Relaxed surfaces of PdPtSb2Bi2 (P21)

Miller indices refer to the conventional cell with roughly a = 6.6 Å, b = 6.6 Å, c = 6.6 Å, beta = 90.1°. A slab's termination, or an adsorbate's site, needn't be the most stable one. Unless it was free, the lattice is the bulk crystal's, which may come from another functional.

A (100) slab (8 Bi, 4 Pd, 4 Pt and 8 Sb atoms), relaxed in r2SCAN:
24
Lattice="6.6476 0 0 0 6.6547 0 0 0 26.1081" pbc="T T F"
Bi 0.927 1.247 7.446
Bi 2.233 4.557 7.394
Pt 3.259 0.208 8.507
Pd 6.553 3.551 8.519
Sb 4.07 2.69 8.83
Sb 5.729 6.024 8.847
Sb 0.843 2.128 10.579
Sb 2.349 5.472 10.576
Pt 3.225 3.093 11.336
Pd 6.604 6.411 11.36
Bi 4.076 0.567 12.188
Bi 5.743 3.901 12.169
Bi 0.753 0.573 13.939
Bi 2.42 3.895 13.92
Pd 6.539 3.083 14.748
Pt 3.27 6.42 14.772
Sb 4.147 2.145 15.532
Sb 5.652 5.456 15.529
Sb 0.766 2.696 17.261
Sb 2.425 6.017 17.278
Pd 6.59 0.224 17.589
Pt 3.236 3.535 17.601
Bi 4.263 1.23 18.714
Bi 5.568 4.575 18.662

A (010) slab (8 Bi, 4 Pd, 4 Pt and 8 Sb atoms), relaxed in r2SCAN with the first 12 atoms held:
24
Lattice="6.6476 0 0 -0.0508 6.6409 0 0 0 26.1645" pbc="T T F"
Bi 4.172 2.504 10.576
Bi 0.834 4.161 10.557
Pd 0.054 1.58 11.406
Pt 3.349 5.07 11.403
Sb 2.488 0.799 12.266
Sb 5.767 5.828 12.28
Bi 5.763 2.48 13.885
Bi 2.425 4.137 13.903
Pt 3.248 1.571 14.731
Pd 6.543 5.06 14.733
Sb 0.83 0.813 15.607
Sb 4.109 5.842 15.593
Bi 5.136 2.624 7.307
Bi 1.815 3.993 7.342
Pd 6.1 5.01 8.335
Pt 2.79 1.627 8.37
Sb 0.343 0.839 8.826
Sb 3.648 5.82 8.837
Bi 3.742 2.471 17.341
Bi 0.378 4.179 17.332
Pd 6.272 1.563 17.821
Pt 2.913 5.078 17.789
Sb 1.883 0.63 18.749
Sb 5.158 5.983 18.797

A (001) slab (8 Bi, 4 Pd, 4 Pt and 8 Sb atoms), relaxed in r2SCAN with the first 12 atoms held:
24
Lattice="6.6411 0 0 0 6.6547 0 0 0 26.1638" pbc="T T F"
Sb 0.729 0.855 10.589
Bi 4.068 2.492 10.552
Pt 1.496 3.319 11.355
Pt 4.993 6.647 11.483
Sb 5.76 4.182 12.249
Bi 2.421 5.819 12.286
Sb 5.733 0.868 13.907
Bi 2.385 2.473 13.877
Pd 4.959 3.322 14.677
Pd 1.478 6.649 14.809
Sb 0.705 4.196 15.579
Bi 4.053 5.801 15.608
Bi 3.056 2.317 7.345
Sb 6.432 1.042 7.479
Pd 5.427 3.315 8.298
Pd 1.996 0.001 8.419
Sb 1.217 4.142 8.835
Bi 4.544 5.837 8.849
Sb 1.17 0.851 17.348
Bi 4.493 2.515 17.339
Pt 1.929 3.387 17.747
Pt 5.39 6.612 17.845
Sb 6.346 4.347 18.78
Bi 2.99 5.706 18.878

A (10-2) slab (16 Bi, 8 Pd, 8 Pt and 16 Sb atoms), relaxed in r2SCAN:
48
Lattice="6.6547 0 0 0 14.8074 0 0 0 25.6101" pbc="T T F"
Bi 2.101 9.755 6.885
Sb 4.139 14.314 7.79
Sb 1.095 12.764 8.02
Sb 4.02 6.142 8.084
Pd 3.491 11.692 8.219
Bi 1.799 4.111 8.444
Bi 5.935 10.151 8.384
Bi 5.255 2.595 9.079
Pt 3.27 8.502 9.064
Pd 6.523 14.77 9.311
Pt 6.176 5.285 9.44
Sb 0.78 7.724 9.48
Bi 2.425 1.041 9.768
Sb 4.542 13 10.35
Pt 0.279 11.895 10.462
Pd 3.588 4.634 10.625
Bi 2.688 10.597 10.814
Sb 4.468 7.096 11.017
Sb 1.092 4.838 11.56
Bi 5.784 1.188 11.842
Pd 0.258 7.398 12.083
Pt 3.414 14.602 12.156
Bi 6.015 10.038 12.284
Sb 0.97 13.616 12.379
Sb 4.297 4.187 13.231
Bi 2.688 7.764 13.326
Pt 0.087 3.201 13.454
Pd 3.585 10.404 13.527
Bi 2.457 1.808 13.768
Sb 4.419 12.964 14.05
Sb 1.141 10.707 14.593
Bi 6.015 7.206 14.796
Pd 0.261 13.169 14.985
Pt 3.606 5.908 15.148
Sb 1.215 4.803 15.26
Bi 5.753 1.955 15.842
Sb 4.108 10.079 16.13
Pt 2.848 12.518 16.17
Pd 3.196 3.033 16.299
Bi 1.928 0.401 16.531
Pt 6.597 9.301 16.546
Bi 2.608 7.652 17.226
Bi 5.126 13.692 17.166
Pd 0.163 6.111 17.391
Sb 0.693 11.661 17.526
Sb 4.423 5.039 17.59
Sb 0.812 3.489 17.82
Bi 5.429 8.048 18.726
